Relaxed structures from a DFT study of interstitial H near the interface of amorphous Al2O3 on amorphous In3GaZn2O8

They can include metastable forms and reference structures, such as a clean host or a free molecule. Learned potentials proposed many of the starting structures, and made any amorphous part.

A periodic cell (Al104Ga20HIn60O316Zn40, charge +1), relaxed in HSE06:
541
Lattice="11 11 0 -11 11 0 0 0 26.1985" pbc="T T T"
O -3.464 9.385 0.228
O 7.575 9.55 0.235
O 0.333 10.047 0.19
O 0.349 21.078 0.228
In -2.862 14.434 0.309
In -2.706 3.516 0.394
H -2.014 16.927 0.366
In 2.631 3.776 0.649
O -5.46 7.111 0.628
O 5.555 7.38 0.669
In 2.601 14.74 0.654
Zn -4.079 11.115 0.843
Zn -7.457 11.303 0.77
Zn 6.903 11.272 0.802
Zn 3.594 11.363 0.76
O -1.737 5.175 1.023
O -4.981 14.006 0.993
O -1.749 16.232 0.982
In 3.461 7.532 1.11
O 1.313 7.715 1.134
In -1.603 9.068 1.067
Ga 5.741 16.241 1.083
Ga -5.214 16.544 1.058
In 3.481 18.456 1.105
In -1.605 20.138 1.108
O 5.978 14.202 1.173
O 1.322 18.72 1.155
O 3.941 5.262 1.379
In 0.131 5.997 1.417
O 3.857 16.206 1.446
In 0.239 16.985 1.535
Zn 0.1 2.424 1.621
Zn 0.065 13.406 1.576
O -1.774 2.265 1.725
O -1.812 13.429 1.701
O -7.727 9.647 1.755
O 3.256 9.706 1.759
Zn 1.318 9.742 1.943
O -7.692 13.019 1.895
O 3.284 13.049 1.928
Zn -9.661 9.706 1.975
O 1.1 3.996 2.262
O 1.022 14.994 2.3
O -1.519 7.485 2.404
O -5.156 11.077 2.448
O 5.858 11.137 2.443
O -1.482 18.475 2.395
O -2.146 10.533 2.516
O 8.881 10.499 2.627
O -10.113 11.802 2.593
O 0.848 11.809 2.565
Zn -2.51 5.721 2.732
In -5.61 13.107 2.715
O -4.448 5.65 2.771
In 5.349 13.128 2.807
O -4.421 16.719 2.751
Zn -2.499 16.797 2.865
O -7.079 7.258 3.161
O 3.933 7.272 3.152
Zn 4.136 5.16 3.403
Zn 4.129 16.176 3.446
Ga -0.692 11.081 3.501
Ga 10.356 11.101 3.53
Ga -8.619 12.549 3.488
Ga 2.336 12.533 3.483
Zn -2.108 2.705 3.556
O 0.6 6.502 3.61
In -6.721 9.44 3.59
O 0.245 9.449 3.631
In 4.27 9.463 3.583
Zn -2.135 13.723 3.55
O 0.596 17.499 3.655
O 0.267 20.443 3.655
O -3.834 12.94 3.93
O -1.526 4.489 4.032
O 7.172 12.966 3.959
O -1.546 15.508 4.023
Ga -0.778 7.723 4.113
O -6.215 14.495 4.093
Ga -0.774 18.755 4.129
O -4.849 8.916 4.213
O 6.137 8.951 4.217
In -3.745 10.694 4.171
In 7.273 10.711 4.178
O 4.741 14.515 4.211
In 0.678 4.436 4.307
Zn 2.345 7.098 4.312
O -7.471 11.337 4.296
O 3.534 11.362 4.292
Zn 2.349 18.095 4.342
In 0.662 15.41 4.363
O -0.953 1.479 4.645
In -4.546 6.889 4.595
In 6.414 6.932 4.619
O -0.974 12.487 4.595
O 2.708 5.258 4.829
O 1.785 2.588 4.891
O 1.775 13.57 4.896
O 2.667 16.255 4.859
O -2.437 7.136 4.997
O -2.452 18.136 4.964
O -8.044 8.703 5.243
O 2.947 8.71 5.231
Zn 1.185 9.489 5.388
Zn 1.201 20.49 5.413
O -2.165 10.177 5.571
O 8.827 10.168 5.622
In -4.708 13.892 5.583
In 6.332 13.884 5.637
O -4.109 4.993 5.695
O -4.151 16.012 5.671
O -0.152 8.099 5.891
O -0.158 19.1 5.906
O -4.654 11.506 5.993
O 6.362 11.499 6.008
In -2.005 4.957 6.072
Zn -6.674 11.527 6.053
Zn 4.34 11.509 6.054
In -2.049 15.972 6.077
In 3.15 14.877 6.238
In 3.063 3.93 6.296
O 0.162 4.863 6.287
O -5.839 6.914 6.256
O 5.146 6.939 6.283
O 0.092 15.858 6.31
Zn 1.159 1.602 6.531
In 9.168 12.037 6.52
In -1.842 12.055 6.476
Zn 1.179 12.584 6.546
O -6.503 13.431 6.584
O 4.539 13.385 6.626
O -2.903 13.952 6.728
O -2.873 2.942 6.772
In -2.107 8.401 6.827
O -9.854 10.667 6.888
O 1.152 10.655 6.877
In -2.108 19.413 6.861
Zn 0.383 6.582 7.077
In -7.091 8.247 7.125
In 3.884 8.27 7.136
Zn 0.368 17.577 7.084
Zn -5.123 5.469 7.319
Zn -5.154 16.466 7.317
O -0.402 2.073 7.495
O -0.404 13.069 7.465
O -1.634 6.401 7.639
O -6.672 10.282 7.593
O 4.322 10.295 7.609
O -1.675 17.416 7.637
O 2.122 2.808 7.788
O 2.138 13.818 7.757
O 1.788 7.767 7.871
O -3.814 8.73 7.949
O 1.793 18.758 7.862
O 7.169 8.737 7.969
In -4.55 10.749 7.994
In 6.45 10.758 8.018
O 4.149 4.72 8.092
O 4.183 15.704 8.079
Ga 0.929 9.469 8.234
Ga 0.935 20.464 8.234
O -2.63 11.556 8.386
O 8.374 11.551 8.432
In -6.986 13.513 8.699
In 4.013 13.524 8.713
O -0.82 9.133 8.79
In -3.226 13.771 8.836
O -0.813 20.11 8.777
O -4.168 4.821 8.926
O -5.042 12.707 8.918
O 5.966 12.712 8.944
In 7.784 13.777 8.872
O -4.192 15.811 8.913
In 0.359 2.992 9.143
In 0.361 14.004 9.106
O -6.604 8.009 9.21
O 4.369 8.028 9.226
Zn -2.353 5.589 9.257
Zn -2.382 16.588 9.255
O -1.567 3.836 9.747
O -1.577 14.833 9.7
Zn 2.254 7.515 9.829
O -9.161 9.623 9.841
O 1.83 9.64 9.84
In -7.021 10.072 9.85
Zn 2.25 18.506 9.817
In -4.436 8.13 9.854
In 6.545 8.139 9.869
In 3.967 10.092 9.869
O -7.697 12.023 9.962
O 3.291 12.049 9.987
In 4.799 16.214 10.043
In 4.784 5.212 10.056
O -4.906 10.157 10.158
O 6.08 10.166 10.182
In -1.742 11.09 10.191
In 9.255 11.103 10.239
O -0.099 1.275 10.335
O -0.115 12.29 10.306
Ga -0.872 19.052 10.339
O 1.772 3.784 10.418
O -2.509 7.195 10.409
Ga -0.866 8.064 10.35
O 1.791 14.768 10.385
O -2.519 18.193 10.406
O 0.504 6.92 10.646
O 0.5 17.907 10.628
Zn -9.439 11.43 10.665
Zn 1.535 11.436 10.664
O -6.418 14.257 10.706
O 4.595 14.266 10.716
Zn -5.058 12.644 10.923
O -3.041 12.679 10.875
Zn 5.945 12.656 10.942
O 7.964 12.696 10.919
O 3.189 17.321 11.042
O 3.18 6.324 11.061
O -5.006 6.506 11.132
O 5.978 6.512 11.132
O -1.177 9.523 11.525
O -1.18 20.509 11.521
Ga -8.045 13.843 11.583
Ga 2.957 13.816 11.566
In 1.391 16.333 11.842
In -1.807 2.991 11.927
In 1.377 5.347 11.876
In -1.816 13.978 11.878
O -7.277 9.524 12.009
O 3.712 9.535 12.02
Zn -3.162 6.427 12.165
Zn -3.171 17.418 12.158
In -6.528 7.474 12.286
In 4.458 7.481 12.299
O -8.896 12.364 12.301
O 2.087 12.35 12.304
O -0.178 14.995 12.415
O -0.182 4.013 12.488
O -3.082 15.549 12.605
O -3.045 4.575 12.675
O -4.788 8.538 12.727
O 6.204 8.538 12.733
O -5.65 12.215 12.689
O 5.337 12.216 12.698
Zn -5.491 10.328 12.804
Zn 5.505 10.328 12.805
O 2.878 15.139 12.841
O 2.89 4.164 12.854
O -0.972 1.416 13.316
Ga -1.091 8.981 13.313
O -0.989 12.411 13.298
Ga -1.101 19.968 13.308
O -2.316 7.597 13.516
O -2.331 18.59 13.51
Ga 0.852 1.457 13.605
In -8.55 9.425 13.644
Ga 0.829 12.457 13.596
In 2.454 9.459 13.669
O 0.601 19.384 13.741
O 0.611 8.401 13.753
O 0.868 5.689 14.031
O 3.395 7.543 14.02
O 0.853 16.681 13.991
O 3.393 18.505 13.997
Al -0.072 15.227 14.139
Al -0.035 4.223 14.216
Ga -5.1 13.038 14.208
Ga 5.895 13.02 14.222
Al -3.533 4.204 14.32
O -5.329 14.879 14.257
O 5.652 14.867 14.269
Al -3.489 15.22 14.291
Zn 3.844 4.472 14.395
Zn 3.818 15.468 14.385
O -9.646 10.951 14.54
O -3.296 13.418 14.458
O 7.703 13.415 14.463
In -3.885 8.515 14.599
In 7.106 8.515 14.607
O 1.346 10.977 14.568
O -4.645 10.461 14.683
O 6.337 10.465 14.69
O 0.909 13.898 14.737
O 0.96 2.882 14.758
O -1.586 9.947 14.835
O 9.405 9.94 14.823
Al 0.719 18.087 14.949
Al 0.738 7.109 14.968
O -1.585 15.507 15.005
O -1.51 4.453 15.188
In -1.865 12.089 15.208
In 9.154 12.089 15.221
O -3.716 5.673 15.395
O -3.741 16.704 15.367
O -7.949 9.362 15.71
O 3.052 9.397 15.738
Al -7.38 7.615 15.842
O 4.043 5.78 15.916
O -0.804 7.269 15.876
Al 3.628 7.645 15.865
O -5.387 7.669 15.941
O -5.744 12.574 15.934
O 5.24 12.573 15.944
O 4.034 16.762 15.916
O -0.821 18.254 15.863
Al -2.035 5.984 16.001
O 5.61 7.688 15.965
Al -2.047 16.96 15.951
O 1.915 6.896 16.229
Al -9.181 10.52 16.241
O 1.899 17.863 16.208
O 3.022 3.536 16.291
Al -1.245 8.975 16.315
Al 1.81 10.544 16.272
Al -4.851 11.065 16.298
Al 6.145 11.069 16.309
O 2.991 14.528 16.279
Al -1.253 19.965 16.301
Al -5.251 5.852 16.408
Al 5.758 5.864 16.411
Al 1.244 2.645 16.527
Al 1.189 13.65 16.493
O -2.932 8.468 16.621
O 8.06 8.491 16.63
O -0.596 2.064 16.696
Al 2.381 5.206 16.699
O -0.643 13.078 16.689
Al 2.356 16.186 16.707
O -3.174 11.411 16.798
O 7.828 11.419 16.785
O 0.279 9.737 16.941
O -8.926 12.132 16.856
O 2.024 12.163 16.894
O 0.28 20.722 16.91
O 0.665 4.339 17.023
Al -6.451 13.875 16.954
Al 4.527 13.879 16.955
O 0.624 15.31 17.065
O -5.269 15.193 17.239
O 5.721 15.186 17.237
Al -1.218 3.627 17.312
O -5.507 9.844 17.39
O 5.488 9.861 17.412
Al -1.241 14.58 17.437
Al -4.475 8.27 17.485
Al 6.521 8.287 17.502
O -2.127 16.159 17.529
O -2.105 5.211 17.596
O 8.047 13.921 17.783
O -7.165 7.744 17.854
O 3.838 7.773 17.872
O -2.979 13.897 17.869
O -4.396 6.415 17.966
O -4.39 17.42 17.986
Al -3.74 4.475 18.111
Al -3.746 15.477 18.133
O -8.417 10.252 18.201
O 2.572 10.292 18.229
Al -6.927 9.398 18.319
Al 4.063 9.428 18.343
Al 7.911 12.271 18.325
Al -3.094 12.236 18.351
O -6.798 13.033 18.444
O 2.543 5.323 18.451
O 4.184 13.06 18.455
O 2.515 16.304 18.457
Al 0.818 20.624 18.641
O 1.436 2.59 18.748
Al 0.823 9.641 18.678
Al -8.465 12.129 18.681
Al 2.532 12.166 18.716
O 1.399 13.58 18.845
Al 2.676 17.968 18.931
Al 2.692 6.982 18.952
O -0.787 3.525 19.135
Al 1.089 4.392 19.053
O 6.458 11.66 19.149
Al 1.073 15.378 19.098
O 1.293 19.002 19.128
O 1.322 8.031 19.18
O -4.205 8.551 19.24
O -4.544 11.619 19.172
O -0.829 14.504 19.227
O 6.795 8.568 19.257
O -0.865 9.103 19.26
O 9.326 11.918 19.332
O -0.866 20.115 19.256
O 0.041 5.785 19.445
O -1.695 11.901 19.386
Al -0.118 1.88 19.476
O -10.212 11.228 19.505
O 0.005 16.757 19.488
O 0.745 11.207 19.597
Al -0.132 12.862 19.575
Al -3.804 6.821 19.688
Al -3.807 17.843 19.708
O -3.521 4.77 19.865
Al -1.574 5.065 19.907
Al -0.35 7.461 19.91
Al -5.946 12.566 19.948
O -3.531 15.775 19.897
Al -0.359 18.459 19.905
O -2.092 6.834 20.036
Al 5.062 12.592 19.961
Al -1.598 16.057 20.012
O -6.494 9.387 20.12
O 4.503 9.41 20.138
O -2.098 17.833 20.054
Al 9.459 10.391 20.229
Al -4.643 10.011 20.268
Al 6.352 10.047 20.27
Al -1.525 10.363 20.256
O -7.664 11.899 20.384
O 3.331 11.933 20.4
O 3.429 6.808 20.546
O 3.393 17.797 20.528
O 1.844 4.326 20.882
O -5.098 6.416 20.86
O 5.926 6.443 20.916
O 1.791 15.328 20.915
O 7.948 10.28 21.034
O -5.127 13.884 20.963
O 5.903 13.874 20.959
O -3.044 10.187 21.052
O 0.455 1.924 21.216
Al -6.222 7.779 21.261
Al 4.81 7.827 21.289
O 0.404 12.91 21.314
Al 6.118 15.666 21.306
Al -7.235 10.496 21.445
Al -10.046 11.21 21.389
O -5.442 11.401 21.387
O 5.547 11.42 21.374
Al -4.893 15.694 21.352
O -8.938 9.831 21.527
Al 3.774 10.549 21.472
Al 0.922 11.195 21.495
O -1.17 4.655 21.597
Al 2.933 5.517 21.632
O 0.138 7.449 21.624
O 2.074 9.849 21.57
Al 2.906 16.514 21.63
O 0.147 18.458 21.606
O -0.616 10.389 21.748
O 10.407 10.451 21.687
O -1.257 15.641 21.704
O -4.893 8.797 21.939
O 6.146 8.86 21.953
Al 1.37 3.104 22.058
Al 1.329 14.122 22.111
O 4.347 4.608 22.247
O 4.328 15.591 22.182
Al -4.564 12.739 22.252
Al 6.498 12.732 22.295
Al 1.702 8.155 22.381
Al 1.666 19.165 22.387
Al 0.097 5.757 22.488
Al 0.077 16.791 22.549
O -7.409 8.234 22.582
O 3.613 8.256 22.597
Al -3.456 9.466 22.597
Al 7.529 9.663 22.625
O 8.16 13.332 22.689
O -3.834 4.865 22.816
O 1.865 6.303 22.788
O -2.887 13.188 22.762
O 1.863 17.315 22.806
O -3.873 15.816 22.902
Al -2.175 4.128 22.964
O -8.243 13.404 22.983
O 2.722 13.453 23.029
Al -2.266 14.976 23
O 0.632 4.038 23.311
O -7.056 10.876 23.255
O 3.946 10.966 23.284
O -2.051 8.791 23.417
O 8.966 9.031 23.427
Al -0.589 9.89 23.41
O -10.014 11.426 23.392
O 0.989 11.422 23.447
O 0.588 15.07 23.351
Al -0.533 21.092 23.392
O 7.005 11.154 23.544
Al -6.875 14.391 23.517
Al 4.115 14.435 23.511
O -3.988 10.909 23.597
O -1.201 5.843 23.75
O -5.448 13.331 23.689
O 5.559 13.416 23.681
Al -8.38 11.838 23.84
O -1.11 17.077 23.797
O 0.739 8.78 23.855
Al 2.615 11.895 23.889
O 0.698 19.831 23.864
O -6.071 6.321 24.128
Al -4.5 5.699 24.238
O 5.019 6.473 24.193
Al -6.942 7.784 24.203
Al 4.133 7.937 24.228
Al -2.682 12.103 24.194
Al -5.652 10.633 24.296
Al 5.385 10.881 24.32
Al 8.534 12.545 24.257
Al -4.414 16.834 24.288
Al -1.797 7.312 24.42
Al -1.742 18.544 24.359
O -1.226 11.184 24.533
O -1.653 3.363 24.6
O 9.83 11.37 24.564
O -1.736 14.594 24.668
O -3.492 7.047 24.833
O -5.68 8.961 24.789
O 5.356 9.175 24.779
O -3.44 18.247 24.81
Al 0.088 3.831 24.95
Al 0.013 14.858 24.977
Al 0.479 11.576 25.312
O -6.996 14.311 25.295
O 3.995 14.409 25.299
Al 0.512 0.607 25.369
O 2.8 8.077 25.357
O 2.755 18.994 25.351
O -8.674 11.588 25.514
O -4.421 4.554 25.582
Al 0.989 8.397 25.618
O 2.304 11.657 25.565
O -3.573 12.623 25.61
Al -5.426 13.321 25.577
Al 5.688 13.636 25.59
Al 0.963 19.412 25.631
O 7.45 12.814 25.654
O -0.774 7.759 25.772
Al -4.498 8.132 25.814
Al 6.531 8.329 25.787
O -5.876 11.574 25.784
O 5.167 11.804 25.826
O 0.322 13.286 25.811
O -4.261 15.9 25.782
O -0.814 18.837 25.828
O 0.46 2.323 25.862
O 1.042 4.925 25.962
O 0.997 15.893 26.028
